Relaxed surfaces of Rb7Au2OCs (Cmcm)

Miller indices refer to the conventional cell with roughly a = 11.7 Å, b = 17.8 Å, c = 11.3 Å. A slab's termination, or an adsorbate's site, needn't be the most stable one. Unless it was free, the lattice is the bulk crystal's, which may come from another functional.

A (010) slab (8 Au, 4 Cs, 4 O and 28 Rb atoms), relaxed in r2SCAN:
44
Lattice="11.2691 0 0 0 11.6711 0 0 0 31.6001" pbc="T T F"
Cs 8.452 0 8.047
Rb 2.817 0 8.18
Rb 0.109 3.86 9.473
Rb 5.526 3.86 9.473
Rb 0.109 7.811 9.473
Rb 5.526 7.811 9.473
Rb 8.452 5.836 11.22
Rb 0.011 0 11.314
Rb 5.624 0 11.314
Au 8.452 2.137 11.307
O 0.01 5.836 11.309
O 5.624 5.836 11.309
Au 8.452 9.534 11.307
Au 2.817 2.188 11.417
Au 2.817 9.483 11.417
Rb 2.817 5.836 11.636
Rb 5.706 3.843 13.185
Rb 11.197 3.843 13.185
Rb 5.706 7.828 13.185
Rb 11.197 7.828 13.185
Rb 8.452 0 14.397
Cs 2.817 0 14.45
Rb 2.817 5.836 17.203
Cs 8.452 5.836 17.15
Rb 0.072 1.993 18.415
Rb 5.563 1.993 18.415
Rb 0.072 9.678 18.415
Rb 5.563 9.678 18.415
Rb 8.452 0 19.964
Au 8.452 3.647 20.183
Au 8.452 8.024 20.183
O 5.645 0 20.291
O 11.259 0 20.291
Au 2.817 3.699 20.293
Rb 5.645 5.836 20.286
Rb 11.259 5.836 20.286
Au 2.817 7.972 20.293
Rb 2.817 0 20.38
Rb 5.744 1.976 22.127
Rb 11.16 1.976 22.127
Rb 5.744 9.695 22.127
Rb 11.16 9.695 22.127
Rb 8.452 5.836 23.42
Cs 2.817 5.836 23.553

A (130) slab (8 Au, 4 Cs, 4 O and 28 Rb atoms), relaxed in r2SCAN:
44
Lattice="11.2691 0 0 0 19.6559 0 0 0 26.9932" pbc="T T F"
Rb 5.8 19.36 7.597
Rb 5.619 15.323 8.473
Rb 0.053 15.848 8.558
Au 3.101 17.716 9.339
Au 8.287 17.694 9.431
Rb 0.094 12.041 10.116
Rb 5.54 11.866 10.235
Cs 2.576 1.475 10.424
Cs 8.446 7.786 10.54
Rb 2.816 7.857 10.694
Rb 8.475 1.304 10.854
O 5.625 14.473 10.967
Rb 8.45 14.471 11.021
O 0.01 14.629 10.955
Rb 2.821 14.643 11.241
Rb 5.669 17.158 11.713
Rb 11.172 17.219 11.87
Au 8.456 11.175 12.504
Au 2.805 11.293 12.699
Rb 5.581 4.945 13.479
Rb 0.047 4.974 13.464
Rb 5.633 9.248 13.538
Rb 11.267 9.274 13.455
Rb 5.682 13.548 13.529
Rb 11.216 13.576 13.514
Au 8.44 7.229 14.294
Au 2.822 7.347 14.489
Rb 5.537 1.303 15.123
Rb 0.035 1.364 15.28
Rb 8.456 3.879 15.752
O 5.645 3.893 16.038
O 11.26 4.049 16.026
Rb 2.815 4.051 15.972
Rb 2.84 17.218 16.14
Rb 8.45 10.665 16.299
Cs 2.811 10.736 16.453
Cs 8.211 17.047 16.569
Rb 11.175 6.656 16.759
Rb 5.728 6.481 16.877
Au 2.653 0.828 17.562
Au 8.736 0.805 17.655
Rb 5.688 2.674 18.435
Rb 11.254 3.199 18.52
Rb 0.166 18.817 19.397

A (131) slab (12 Au, 6 Cs, 6 O and 42 Rb atoms), relaxed in r2SCAN with the first 39 atoms held:
66
Lattice="15.5216 0 0 3.7939 15.7739 0 0 0 33.0158" pbc="T T F"
Au 5.802 3.349 12.599
Rb 4.533 10.12 12.84
Rb 7.043 6.649 12.915
O 8.94 14.536 12.915
Rb 9.553 3.179 12.991
Au 8.283 9.95 13.232
Rb 3.314 0.654 13.596
Rb 14.969 10.781 14.011
Rb 7.147 0.294 14.178
Cs 3.189 5.564 14.246
Rb 14.835 15.666 14.619
Au 9.895 6.39 14.996
Rb 8.596 13.141 15.224
O 9.237 1.804 15.316
Rb 11.134 9.691 15.316
Rb 13.671 6.241 15.407
Au 12.372 12.992 15.636
Rb 7.433 3.716 16.012
Cs 3.557 13.818 16.385
Rb 11.327 3.314 16.453
Rb 7.298 8.6 16.62
Rb 15.159 2.954 17.036
Au 13.984 9.432 17.399
Rb 8.921 0.429 17.64
O 13.328 4.845 17.716
Rb 15.225 12.732 17.716
Rb 17.734 9.262 17.792
Au 12.671 0.259 18.033
Rb 11.496 6.737 18.397
Rb 3.835 1.09 18.812
Rb 15.328 6.377 18.979
Cs 11.37 11.647 19.047
Rb 3.701 5.975 19.42
Au 18.077 12.473 19.797
Rb 12.984 3.45 20.025
Rb 0 0 20.117
O 1.897 7.887 20.117
Rb 6.331 12.324 20.208
Au 1.238 3.301 20.437
Rb 5.447 13.263 8.527
Rb 6.877 4.561 9.338
Rb 5.485 9.407 9.389
Rb 2.76 3.649 10.167
O 4.833 11.675 10.513
Au 1.609 0.239 10.604
Rb 5.397 0.171 10.62
Au 4.363 6.569 11.015
Rb 18.328 13.196 11.167
Cs 10.841 7.798 11.363
Rb 6.895 12.867 11.883
Rb 14.478 2.074 11.966
Rb 10.775 12.678 12.212
Rb 15.655 9.803 20.879
Rb 4.043 9.411 21.038
Rb 15.411 14.767 21.464
Cs 8.211 4.31 21.607
Rb 7.831 8.98 21.727
Au 6.378 15.457 22.167
Au 5.372 6.363 22.472
Rb 1.684 6.518 22.456
O 6.094 10.922 22.61
Rb 4.095 2.82 22.703
Rb 3.996 12.691 23.168
Rb 7.852 12.667 23.648
Cs 15.574 1.916 23.9
Rb 5.44 9.247 24.608

A (021) slab (8 Au, 4 Cs, 4 O and 28 Rb atoms), relaxed in r2SCAN with the first 24 atoms held:
44
Lattice="11.6711 0 0 -5.8355 14.3828 0 0 0 32.5188" pbc="T T F"
O 0 1.138 13.14
Rb 5.836 1.138 13.14
Cs 0 11.362 13.851
Rb -3.856 14.377 14.613
Rb 3.856 14.377 14.613
Rb 0 3.394 14.83
Au 3.692 3.347 14.889
Au 7.979 3.347 14.889
Rb -1.979 6.727 15.192
Rb 1.979 6.727 15.192
Rb 5.836 9.692 15.957
O 0 5.553 16.642
Rb 5.836 5.553 16.642
Rb 5.836 1.414 17.326
Rb 1.979 4.38 18.091
Rb 9.692 4.38 18.091
Au 3.692 7.759 18.394
Au 7.979 7.759 18.394
Rb 0 7.712 18.453
Rb -1.979 11.112 18.67
Rb 1.979 11.112 18.67
Cs 5.836 14.127 19.432
O 0 9.968 20.143
Rb 5.836 9.968 20.143
Rb -3.955 12.533 8.329
Rb 3.955 12.533 8.329
Rb 5.836 0.701 9.009
Rb 0 10.884 9.597
O 5.836 11.352 9.746
Rb -3.954 9.873 10.933
Rb 3.954 9.873 10.933
Au -2.119 13.172 11.434
Au 2.119 13.172 11.434
Rb 1.962 2.188 11.61
Rb 9.71 2.188 11.61
Rb 5.836 13.08 11.807
Cs 5.836 5.208 12.342
Cs 5.836 5.73 21.024
Rb -2.01 8.77 21.568
Rb 2.01 8.77 21.568
Au -3.535 12.064 21.587
Au 3.535 12.064 21.587
Rb 0 12.266 21.688
Rb 5.836 11.269 23.981
